Relaxed crystal structures

KBi3O4Cl2 (Amm2), relaxed in HSE06:
{"group": "Amm2", "cell": {"a": 5.551, "b": 5.542, "c": 12.917}, "sites": [["K", "2a", 0, 0, 0], ["Bi", "2a", 0, 0, 0.2815], ["Bi", "2b", 0.5, 0, 0.4509], ["Bi", "2b", 0.5, 0, 0.7796], ["O", "8f", 0.2615, 0.2384, 0.3633], ["Cl", "2a", 0, 0, 0.6353], ["Cl", "2b", 0.5, 0, 0.1222]]}

BiB3O6 (C2), relaxed in HSE06:
{"group": "C2", "cell": {"a": 6.914, "b": 5.382, "c": 6.598, "beta": 105.3}, "sites": [["Bi", "2b", 0, 0.303, 0.5], ["B", "2a", 0, 0.0573, 0], ["B", "4c", 0.25, 0.3906, 0.1942], ["O", "4c", 0.094, 0.2209, 0.1821], ["O", "4c", 0.347, 0.401, 0.0442], ["O", "4c", 0.2888, 0.5227, 0.3773]]}

SrBiO2Cl (I4mm), relaxed in HSE06:
{"group": "I4mm", "cell": {"a": 3.941, "c": 13.198}, "sites": [["Cl", "2a", 0, 0, 0], ["Sr", "2a", 0, 0, 0.6165], ["Bi", "2a", 0, 0, 0.3006], ["O", "4b", 0, 0.5, 0.2269]]}

SrBiO2I (I4mm), relaxed in HSE06:
{"group": "I4mm", "cell": {"a": 4.053, "c": 14.071}, "sites": [["I", "2a", 0, 0, 0], ["Sr", "2a", 0, 0, 0.647], ["Bi", "2a", 0, 0, 0.3112], ["O", "4b", 0, 0.5, 0.2438]]}

PbBiO2I (I4mm), relaxed in r2SCAN:
{"group": "I4mm", "cell": {"a": 4.031, "c": 13.958}, "sites": [["I", "2a", 0, 0, 0], ["Pb", "2a", 0, 0, 0.6717], ["Bi", "2a", 0, 0, 0.3427], ["O", "4b", 0, 0.5, 0.2662]]}

LaBiO2Te (I4mm), relaxed in HSE06:
{"group": "I4mm", "cell": {"a": 4.05, "c": 12.868}, "sites": [["Te", "2a", 0, 0, 0], ["La", "2a", 0, 0, 0.6511], ["Bi", "2a", 0, 0, 0.3379], ["O", "4b", 0, 0.5, 0.2508]]}

PbBiO2Br (I4mm), relaxed in r2SCAN:
{"group": "I4mm", "cell": {"a": 3.97, "c": 13.153}, "sites": [["Br", "2a", 0, 0, 0], ["Pb", "2a", 0, 0, 0.6645], ["Bi", "2a", 0, 0, 0.3497], ["O", "4b", 0, 0.5, 0.2667]]}

KBi3O4I2 (Amm2), relaxed in r2SCAN:
{"group": "Amm2", "cell": {"a": 5.727, "b": 5.72, "c": 13.95}, "sites": [["K", "2a", 0, 0, 0], ["Bi", "2a", 0, 0, 0.3078], ["Bi", "2b", 0.5, 0, 0.4611], ["Bi", "2b", 0.5, 0, 0.8076], ["O", "8f", 0.2631, 0.2363, 0.382], ["I", "2a", 0, 0, 0.6543], ["I", "2b", 0.5, 0, 0.1405]]}

CsBi3O4I2 (Amm2), relaxed in HSE06:
{"group": "Amm2", "cell": {"a": 5.741, "b": 5.718, "c": 15.74}, "sites": [["Cs", "2a", 0, 0, 0], ["Bi", "2a", 0, 0, 0.295], ["Bi", "2b", 0.5, 0, 0.4274], ["Bi", "2b", 0.5, 0, 0.7939], ["O", "8f", 0.2655, 0.2348, 0.3619], ["I", "2a", 0, 0, 0.6677], ["I", "2b", 0.5, 0, 0.1528]]}

LiBi3O4I2 (Amm2), relaxed in r2SCAN:
{"group": "Amm2", "cell": {"a": 5.593, "b": 5.601, "c": 13.442}, "sites": [["Li", "2a", 0, 0, 0], ["Bi", "2a", 0, 0, 0.3727], ["Bi", "2b", 0.5, 0, 0.5403], ["Bi", "2b", 0.5, 0, 0.8749], ["O", "8f", 0.2536, 0.2456, 0.456], ["I", "2a", 0, 0, 0.7148], ["I", "2b", 0.5, 0, 0.2056]]}

AgBi3O4I2 (Amm2), relaxed in HSE06:
{"group": "Amm2", "cell": {"a": 5.606, "b": 5.643, "c": 13.489}, "sites": [["Ag", "2a", 0, 0, 0], ["Bi", "2a", 0, 0, 0.3068], ["Bi", "2b", 0.5, 0, 0.4691], ["Bi", "2b", 0.5, 0, 0.8083], ["O", "8f", 0.2598, 0.2387, 0.3844], ["I", "2a", 0, 0, 0.6404], ["I", "2b", 0.5, 0, 0.1275]]}

NaBi3O4I2 (Cm), relaxed in HSE06:
{"group": "Cm", "cell": {"a": 14.161, "b": 4.022, "c": 7.917, "beta": 106.31}, "sites": [["Na", "2a", 0.0888, 0, 0.0444], ["Bi", "2a", 0.0884, 0, 0.5392], ["Bi", "2a", 0.9238, 0.5, 0.197], ["Bi", "2a", 0.9247, 0.5, 0.7199], ["O", "2a", 0.9964, 0.5, 0.9952], ["O", "2a", 0.0122, 0.5, 0.5031], ["O", "2a", -0.0016, 0, 0.2669], ["O", "2a", -0.0002, 0, 0.7266], ["I", "2a", 0.2479, 0.5, 0.3666], ["I", "2a", 0.2593, 0.5, 0.8787]]}

KBi3O4I2 (Cm), relaxed in HSE06:
{"group": "Cm", "cell": {"a": 14.693, "b": 4.056, "c": 7.981, "beta": 105.49}, "sites": [["K", "2a", 0.117, 0, 0.0585], ["Bi", "2a", 0.0832, 0, 0.5392], ["Bi", "2a", 0.927, 0.5, 0.2016], ["Bi", "2a", 0.927, 0.5, 0.7257], ["O", "2a", 0.9937, 0.5, 0.997], ["O", "2a", 0.0138, 0.5, 0.5061], ["O", "2a", -0.0029, 0, 0.2746], ["O", "2a", -0.0021, 0, 0.7229], ["I", "2a", 0.2585, 0.5, 0.3872], ["I", "2a", 0.2703, 0.5, 0.8847]]}
